Relaxed structures: Pm-3m ScAl3(111) on Pnma TiSi(110)

5 cells of ScAl3(111) on 4 of TiSi(110), with [1-21] along [001]; the film is strained by +3.2% and −0.2% in the plane and −0.5% along its normal. The learned potential PET-MAD placed the film on the substrate, for up to three pairs of terminations. DFT then relaxed up to 6 Å on each side of the interface, with the rest of the substrate held and the rest of the film rigid, and the same atoms of each slab alone.

The interface (75 Al, 25 Sc, 64 Si and 64 Ti atoms), relaxed in r2SCAN+rVV10:
228
Lattice="-9.9762 0 0 -4.9881 -14.8865 0 0 0 36" pbc="T T F"
Ti -13.018 -9.238 6.522
Ti -8.03 -9.238 6.522
Ti -8.03 -1.794 6.522
Ti -3.042 -1.794 6.522
Si -10.524 -10.049 6.593
Si -5.536 -10.049 6.593
Si -10.524 -2.606 6.593
Si -5.536 -2.606 6.593
Si -13.182 -14.213 6.818
Si -8.194 -14.213 6.818
Si -8.194 -6.77 6.818
Si -3.206 -6.77 6.818
Ti -10.599 -7.56 7.472
Ti -5.611 -7.56 7.472
Ti -5.611 -0.117 7.472
Ti -0.623 -0.117 7.472
Ti -9.339 -12.098 7.899
Ti -4.351 -12.098 7.899
Ti -9.339 -4.655 7.899
Ti -4.351 -4.655 7.899
Si -11.782 -12.798 8.069
Si -6.794 -12.798 8.069
Si -6.794 -5.355 8.069
Si -1.806 -5.355 8.069
Si -9.294 -9.658 8.582
Si -4.306 -9.658 8.582
Si -9.294 -2.214 8.582
Si -4.306 -2.214 8.582
Ti -11.848 -10.397 8.956
Ti -6.86 -10.397 8.956
Ti -6.86 -2.954 8.956
Ti -1.872 -2.954 8.956
Ti -8.126 -7.516 9.4
Ti -3.138 -7.516 9.4
Ti -8.126 -0.072 9.4
Ti -3.138 -0.072 9.4
Si -10.722 -8.273 9.863
Si -5.734 -8.273 9.863
Si -5.734 -0.83 9.863
Si -0.746 -0.83 9.863
Si -13.161 -12.525 10.097
Si -8.173 -12.525 10.097
Si -8.173 -5.082 10.097
Si -3.185 -5.082 10.097
Ti -10.61 -13.265 10.501
Ti -5.622 -13.265 10.501
Ti -10.61 -5.821 10.501
Ti -5.622 -5.821 10.501
Ti -9.341 -10.412 11.008
Ti -4.353 -10.412 11.008
Ti -9.341 -2.969 11.008
Ti -4.353 -2.969 11.008
Si -11.75 -11.149 11.404
Si -6.762 -11.149 11.404
Si -6.762 -3.705 11.404
Si -1.774 -3.705 11.404
Si -9.254 -7.948 11.674
Si -4.266 -7.948 11.674
Si -9.254 -0.505 11.674
Si -4.266 -0.505 11.674
Ti -11.831 -8.696 12.092
Ti -6.843 -8.696 12.092
Ti -6.843 -1.252 12.092
Ti -1.855 -1.252 12.092
Ti -13.11 -13.26 12.562
Ti -8.121 -13.26 12.562
Ti -8.121 -5.817 12.562
Ti -3.133 -5.817 12.562
Si -10.689 -14.023 12.988
Si -5.701 -14.017 12.968
Si -10.691 -6.567 12.989
Si -5.705 -6.565 12.976
Si -13.192 -10.791 13.237
Si -8.218 -10.793 13.235
Si -8.187 -3.349 13.293
Si -3.19 -3.345 13.301
Ti -5.615 -11.528 13.605
Ti -5.611 -4.084 13.647
Ti -10.619 -11.551 13.661
Ti -10.608 -4.094 13.666
Ti -4.362 -8.674 14.131
Ti -9.349 -8.669 14.154
Ti -9.339 -1.227 14.174
Ti -4.35 -1.229 14.179
Si -11.789 -9.4 14.507
Si -6.815 -9.401 14.508
Si -6.749 -1.992 14.645
Si -1.754 -1.989 14.654
Si -14.222 -13.673 14.823
Si -4.244 -6.207 14.819
Si -9.262 -13.673 14.874
Si -9.245 -6.205 14.855
Ti -11.833 -14.408 15.293
Ti -6.831 -14.379 15.26
Ti -11.824 -6.964 15.299
Ti -6.836 -6.966 15.28
Ti -8.114 -11.539 15.642
Ti -13.081 -11.538 15.663
Ti -8.128 -4.047 15.784
Ti -3.138 -4.045 15.819
Si -5.63 -12.22 15.986
Si -5.665 -4.788 16.049
Si -10.682 -12.265 16.116
Si -10.679 -4.783 16.112
Si -8.149 -9.193 16.548
Si -3.165 -9.159 16.487
Si -8.236 -1.553 16.52
Si -3.213 -1.53 16.525
Ti -10.601 -9.808 16.627
Ti -5.6 -9.79 16.604
Ti -5.645 -2.375 17.069
Ti -10.64 -2.315 17.12
Ti -4.319 -7.032 17.218
Ti -9.329 -7.051 17.283
Ti -14.339 -14.17 17.36
Ti -9.332 -14.204 17.453
Si -6.687 -7.819 17.826
Si -6.781 -0.155 17.844
Si -1.775 -0.009 17.786
Si -11.686 -7.874 17.864
Ti -6.926 -12.362 18.006
Si -4.326 -11.593 17.964
Si -9.366 -11.545 18.041
Ti -6.943 -5.331 18.031
Si -9.389 -4.583 18.115
Si -4.42 -4.639 18.111
Ti -1.961 -5.332 18.179
Ti -11.926 -12.541 18.276
Al -8.037 -2.38 18.999
Al -3.02 -2.357 18.96
Al -5.544 -9.637 19.537
Al -0.41 -0.786 19.833
Sc -10.443 -9.62 19.878
Al -7.858 -14.126 20.032
Al -3.06 -8.094 19.983
Al -8.011 -7.865 19.989
Al -10.374 -6.552 20.008
Al -5.695 -3.536 19.952
Al -12.994 -14.369 20.061
Al -13.011 -10.856 20.133
Sc -5.429 -0.701 20.097
Al -10.141 -12.719 20.164
Sc -5.282 -12.712 20.237
Al -7.843 -11.153 20.203
Sc -5.408 -6.497 20.159
Sc -10.543 -3.587 20.267
Al -8.002 -5.094 20.39
Al -3.148 -4.691 20.441
Sc -12.073 -12.591 22.306
Al -9.563 -11.052 22.401
Al -12.057 -9.567 22.414
Sc -7.072 -9.517 22.369
Al -9.618 -8.094 22.401
Al -4.588 -8.069 22.445
Sc -12.106 -6.566 22.394
Al -4.598 -2.16 22.435
Sc -2.068 -0.692 22.374
Al -14.547 -14.078 22.527
Al -9.546 -14.107 22.46
Al -7.074 -12.574 22.502
Al -4.581 -11.061 22.462
Al -7.094 -6.582 22.506
Al -9.599 -5.09 22.51
Sc -7.105 -3.571 22.525
Al -9.581 -2.118 22.471
Al -7.086 -0.658 22.457
Al -4.665 -5.123 22.569
Al -2.08 -3.598 22.609
Al -11.267 -14.04 24.811
Al -6.28 -14.041 24.811
Sc -8.773 -12.551 24.81
Al -13.756 -12.55 24.813
Al -11.268 -11.064 24.811
Al -6.279 -11.063 24.811
Al -8.768 -9.572 24.813
Sc -3.785 -9.573 24.81
Al -11.267 -8.085 24.811
Al -6.28 -8.087 24.811
Sc -8.773 -6.596 24.81
Al -3.78 -6.595 24.813
Al -11.268 -5.109 24.811
Al -6.278 -5.108 24.811
Al -8.768 -3.618 24.813
Sc -3.785 -3.619 24.81
Al -6.28 -2.132 24.811
Al -1.29 -2.131 24.811
Sc -8.773 -0.641 24.81
Al -3.78 -0.64 24.813
Sc -5.453 -12.552 27.119
Sc -10.441 -9.574 27.119
Sc -5.453 -6.597 27.119
Sc -10.441 -3.62 27.119
Sc -5.453 -0.642 27.119
Al -12.945 -14.057 27.178
Al -7.957 -14.027 27.176
Al -10.437 -12.552 27.178
Al -7.956 -11.08 27.178
Al -12.945 -11.049 27.176
Al -5.449 -9.575 27.178
Al -7.957 -8.072 27.176
Al -2.968 -8.102 27.178
Al -10.437 -6.598 27.178
Al -7.957 -5.125 27.178
Al -2.969 -5.095 27.176
Al -5.449 -3.62 27.178
Al -7.957 -2.117 27.176
Al -2.968 -2.148 27.178
Al -0.461 -0.643 27.178
Al -14.612 -14.087 29.547
Al -9.623 -13.999 29.548
Sc -12.139 -12.555 29.481
Al -9.624 -11.109 29.547
Al -4.635 -11.021 29.548
Sc -7.151 -9.577 29.481
Al -4.636 -8.132 29.547
Al -9.623 -8.044 29.548
Sc -12.139 -6.6 29.481
Al -9.624 -5.155 29.547
Al -4.635 -5.067 29.548
Sc -7.151 -3.623 29.481
Al -4.636 -2.177 29.547
Al -9.623 -2.089 29.548
Sc -2.163 -0.645 29.481
Al -7.156 -12.556 29.561
Al -12.144 -9.579 29.561
Al -7.156 -6.601 29.561
Al -2.168 -3.624 29.561
Al -7.156 -0.647 29.561

The strained slab of Pm-3m ScAl3(111) alone (75 Al and 25 Sc atoms), relaxed in r2SCAN+rVV10:
100
Lattice="-9.9762 0 0 -4.9881 -14.8865 0 0 0 23.04" pbc="T T F"
Al -12.967 -14.106 6.729
Al -7.978 -14.014 6.728
Al -10.439 -12.57 6.712
Al -7.979 -11.129 6.729
Al -12.967 -11.037 6.728
Al -5.451 -9.592 6.712
Al -2.991 -8.152 6.729
Al -7.978 -8.06 6.728
Al -10.439 -6.615 6.712
Al -7.979 -5.175 6.729
Al -2.99 -5.082 6.728
Al -5.45 -3.638 6.712
Al -2.991 -2.197 6.729
Al -7.978 -2.104 6.728
Al -0.463 -0.661 6.712
Sc -5.463 -12.57 6.857
Sc -10.452 -9.593 6.856
Sc -5.463 -6.615 6.857
Sc -10.451 -3.638 6.857
Sc -5.463 -0.66 6.857
Al -14.612 -14.087 9.141
Al -9.622 -14.037 9.147
Al -7.162 -12.576 9.147
Al -9.624 -11.11 9.141
Al -4.634 -11.059 9.146
Al -12.15 -9.599 9.147
Al -9.622 -8.082 9.146
Al -4.636 -8.133 9.141
Al -7.162 -6.622 9.147
Al -9.624 -5.155 9.141
Al -4.634 -5.105 9.146
Al -2.174 -3.644 9.147
Al -4.636 -2.178 9.141
Al -9.622 -2.127 9.146
Al -7.162 -0.667 9.147
Sc -12.13 -12.575 9.191
Sc -7.142 -9.598 9.192
Sc -12.13 -6.62 9.191
Sc -7.142 -3.643 9.191
Sc -2.154 -0.666 9.191
Al -11.304 -14.064 11.519
Al -6.317 -14.066 11.519
Al -13.793 -12.574 11.521
Sc -8.81 -12.575 11.518
Al -11.305 -11.088 11.519
Al -6.316 -11.087 11.519
Al -8.805 -9.597 11.521
Sc -3.822 -9.598 11.518
Al -11.304 -8.11 11.519
Al -6.317 -8.111 11.519
Sc -8.81 -6.62 11.518
Al -3.817 -6.619 11.521
Al -11.305 -5.134 11.519
Al -6.316 -5.132 11.519
Al -8.805 -3.642 11.521
Sc -3.822 -3.643 11.518
Al -6.317 -2.156 11.519
Al -1.327 -2.155 11.519
Sc -8.81 -0.665 11.518
Al -3.817 -0.665 11.521
Sc -5.49 -12.576 13.827
Sc -10.478 -9.599 13.827
Sc -5.49 -6.621 13.827
Sc -10.478 -3.644 13.827
Sc -5.49 -0.667 13.827
Al -12.982 -14.081 13.886
Al -7.994 -14.051 13.884
Al -10.474 -12.577 13.886
Al -12.982 -11.074 13.884
Al -7.994 -11.104 13.886
Al -5.486 -9.599 13.886
Al -7.994 -8.096 13.884
Al -3.006 -8.127 13.886
Al -10.474 -6.622 13.886
Al -7.994 -5.149 13.886
Al -3.006 -5.119 13.884
Al -5.486 -3.645 13.886
Al -3.006 -2.172 13.886
Al -7.994 -2.142 13.884
Al -0.498 -0.667 13.886
Sc -12.176 -12.579 16.19
Sc -7.188 -9.601 16.19
Sc -12.176 -6.624 16.19
Sc -7.188 -3.647 16.19
Sc -2.2 -0.67 16.19
Al -14.649 -14.111 16.255
Al -9.66 -14.023 16.256
Al -7.193 -12.58 16.269
Al -9.661 -11.133 16.255
Al -4.672 -11.046 16.256
Al -12.181 -9.603 16.269
Al -4.673 -8.156 16.255
Al -9.66 -8.068 16.256
Al -7.193 -6.626 16.269
Al -9.661 -5.179 16.255
Al -4.672 -5.091 16.256
Al -2.205 -3.648 16.269
Al -4.673 -2.201 16.255
Al -9.66 -2.114 16.256
Al -7.193 -0.671 16.269

The interface (75 Al, 25 Sc, 64 Si and 64 Ti atoms), relaxed in r2SCAN+rVV10:
228
Lattice="-9.9762 0 0 -4.9881 -14.8865 0 0 0 38.4" pbc="T T F"
Si -13.129 -14.276 7.479
Si -8.141 -14.276 7.479
Si -8.141 -6.832 7.479
Si -3.153 -6.832 7.479
Ti -10.615 -14.873 8.096
Ti -5.627 -14.873 8.096
Ti -10.615 -7.429 8.096
Ti -5.627 -7.429 8.096
Ti -9.374 -12.141 8.596
Ti -4.386 -12.141 8.596
Ti -9.374 -4.698 8.596
Ti -4.386 -4.698 8.596
Si -11.831 -12.742 8.679
Si -6.843 -12.742 8.679
Si -6.843 -5.298 8.679
Si -1.855 -5.298 8.679
Si -9.343 -9.625 8.95
Si -4.355 -9.625 8.95
Si -9.343 -2.182 8.95
Si -4.355 -2.182 8.95
Ti -11.872 -10.377 9.608
Ti -6.884 -10.377 9.608
Ti -6.884 -2.934 9.608
Ti -1.896 -2.934 9.608
Ti -8.123 -7.525 10.007
Ti -3.135 -7.525 10.007
Ti -8.123 -0.081 10.007
Ti -3.135 -0.081 10.007
Si -10.696 -8.293 10.426
Si -5.708 -8.293 10.426
Si -5.708 -0.85 10.426
Si -0.72 -0.85 10.426
Si -13.149 -12.516 10.73
Si -8.161 -12.516 10.73
Si -8.161 -5.073 10.73
Si -3.172 -5.073 10.73
Ti -10.604 -13.264 11.104
Ti -5.616 -13.264 11.104
Ti -10.604 -5.821 11.104
Ti -5.616 -5.821 11.104
Ti -9.331 -10.377 11.546
Ti -4.343 -10.377 11.546
Ti -9.331 -2.934 11.546
Ti -4.343 -2.934 11.546
Si -11.732 -11.135 12.012
Si -6.744 -11.135 12.012
Si -6.744 -3.692 12.012
Si -1.756 -3.692 12.012
Si -9.251 -7.931 12.278
Si -4.263 -7.931 12.278
Si -9.251 -0.488 12.278
Si -4.263 -0.488 12.278
Ti -11.835 -8.684 12.699
Ti -6.847 -8.684 12.699
Ti -6.847 -1.241 12.699
Ti -1.859 -1.241 12.699
Ti -13.11 -13.26 13.151
Ti -8.121 -13.26 13.151
Ti -8.121 -5.817 13.151
Ti -3.133 -5.817 13.151
Si -10.698 -14.008 13.568
Si -5.71 -14.008 13.568
Si -10.698 -6.565 13.568
Si -5.71 -6.565 13.568
Si -13.192 -10.786 13.847
Si -8.204 -10.786 13.847
Si -8.204 -3.343 13.847
Si -3.216 -3.343 13.847
Ti -10.616 -11.534 14.264
Ti -5.627 -11.534 14.264
Ti -10.615 -4.09 14.264
Ti -5.627 -4.09 14.264
Ti -9.337 -8.659 14.74
Ti -4.351 -8.659 14.731
Ti -9.335 -1.213 14.716
Ti -4.344 -1.213 14.721
Si -6.772 -9.407 15.137
Si -6.76 -1.958 15.118
Si -1.77 -1.957 15.115
Si -11.75 -9.408 15.158
Si -14.225 -13.635 15.433
Si -9.244 -13.627 15.406
Si -9.234 -6.171 15.394
Si -4.258 -6.203 15.47
Ti -11.804 -14.382 15.873
Ti -6.827 -14.38 15.867
Ti -6.831 -6.962 15.909
Ti -11.806 -6.947 15.896
Ti -13.096 -11.495 16.348
Ti -8.096 -11.52 16.336
Ti -8.098 -4.051 16.329
Ti -3.106 -4.056 16.337
Si -10.671 -12.262 16.735
Si -5.661 -12.263 16.731
Si -10.673 -4.829 16.74
Si -5.687 -4.837 16.768
Si -8.153 -9.04 17.024
Si -3.167 -8.972 17.013
Si -3.16 -1.572 16.973
Si -8.161 -1.544 16.965
Ti -5.593 -9.772 17.322
Ti -10.547 -2.335 17.289
Ti -5.577 -2.341 17.299
Ti -10.582 -9.775 17.403
Ti -9.35 -6.961 17.731
Ti -9.303 -14.402 17.805
Ti -14.279 -14.352 17.907
Ti -4.348 -6.932 17.982
Si -6.736 -0.294 18.445
Si -1.749 -0.27 18.418
Si -11.748 -7.667 18.583
Si -6.881 -7.705 18.609
Si -9.292 -12.07 18.666
Si -4.317 -11.933 18.713
Si -9.273 -4.603 18.689
Si -4.27 -4.479 18.695
Ti -6.836 -12.661 18.936
Ti -11.869 -12.696 18.968
Ti -1.835 -5.116 19.037
Ti -6.833 -5.121 19.065
Ti -13.141 -9.782 19.35
Ti -8.092 -2.397 19.284
Ti -8.168 -9.968 19.395
Ti -3.079 -2.307 19.353
Si -5.707 -10.193 19.725
Si -10.576 -2.78 19.701
Si -5.584 -2.766 19.725
Si -10.698 -10.452 19.848
Sc -9.437 -7.377 20.667
Al -14.457 -13.497 20.945
Al -4.337 -7.59 21.087
Al -7.031 -0.1 21.081
Al -2.052 -0.026 21.061
Sc -9.492 -13.233 21.298
Al -9.394 -4.466 21.369
Al -7.003 -11.723 21.509
Sc -4.415 -4.589 21.492
Al -12.017 -11.91 21.597
Al -6.954 -8.871 21.629
Al -11.91 -6.09 21.621
Al -6.902 -6.066 21.61
Al -4.403 -1.461 21.587
Al -11.941 -8.939 21.682
Al -7.03 -3.124 21.676
Al -1.998 -3.111 21.695
Sc -9.475 -1.5 21.758
Sc -4.404 -10.464 21.899
Al -9.315 -10.246 21.856
Sc -6.057 -13.449 23.719
Al -8.583 -14.871 23.844
Al -10.995 -7.463 23.849
Al -8.565 -6.047 23.847
Al -11.042 -13.443 23.882
Al -8.579 -11.995 23.918
Sc -6.002 -7.499 23.905
Al -3.533 -5.994 23.9
Al -6.077 -4.548 23.906
Al -3.624 -3.033 23.95
Sc -6.09 -1.503 23.899
Al -8.545 -0.005 23.924
Al -13.548 -11.988 24.017
Sc -11.081 -10.498 23.999
Al -6.157 -10.458 23.971
Al -8.578 -8.874 24.001
Al -3.528 -8.938 24.019
Sc -11.027 -4.465 23.955
Al -8.559 -3.012 23.981
Al -1.137 -1.507 23.976
Sc -12.729 -13.434 26.282
Al -7.736 -13.434 26.284
Al -10.235 -11.947 26.283
Al -5.249 -11.948 26.283
Al -12.725 -10.456 26.284
Sc -7.741 -10.457 26.282
Al -10.237 -8.971 26.283
Al -5.247 -8.969 26.283
Al -7.736 -7.479 26.284
Sc -2.753 -7.48 26.282
Al -10.235 -5.992 26.283
Al -5.249 -5.993 26.283
Sc -7.741 -4.502 26.282
Al -2.748 -4.502 26.284
Al -10.237 -3.016 26.283
Al -5.247 -3.015 26.283
Al -7.736 -1.524 26.284
Sc -2.753 -1.525 26.282
Al -5.249 -0.039 26.283
Al -0.259 -0.037 26.283
Al -14.393 -13.436 28.649
Sc -9.41 -13.436 28.591
Al -11.913 -11.964 28.649
Al -6.926 -11.933 28.647
Al -9.405 -10.459 28.649
Sc -4.422 -10.458 28.591
Al -11.914 -8.956 28.647
Al -6.925 -8.986 28.649
Sc -9.41 -7.481 28.591
Al -4.417 -7.482 28.649
Al -11.913 -6.009 28.649
Al -6.926 -5.978 28.647
Al -9.405 -4.504 28.649
Sc -4.422 -4.504 28.591
Al -6.925 -3.032 28.649
Al -1.938 -3.001 28.647
Sc -9.41 -1.526 28.591
Al -4.417 -1.527 28.649
Al -1.937 -0.054 28.649
Al -6.926 -0.024 28.647
Al -13.579 -14.882 31.019
Al -11.113 -13.44 31.032
Sc -6.12 -13.438 30.953
Al -13.581 -11.993 31.019
Al -8.591 -11.905 31.019
Sc -11.108 -10.461 30.953
Al -6.125 -10.463 31.032
Al -8.592 -9.016 31.019
Al -3.603 -8.928 31.019
Al -11.113 -7.485 31.032
Sc -6.12 -7.484 30.953
Al -8.591 -5.95 31.019
Al -3.604 -6.038 31.019
Sc -11.108 -4.506 30.953
Al -6.125 -4.508 31.032
Al -8.592 -3.061 31.019
Al -3.603 -2.973 31.019
Sc -6.12 -1.529 30.953
Al -1.136 -1.531 31.032
Al -3.604 -0.084 31.019
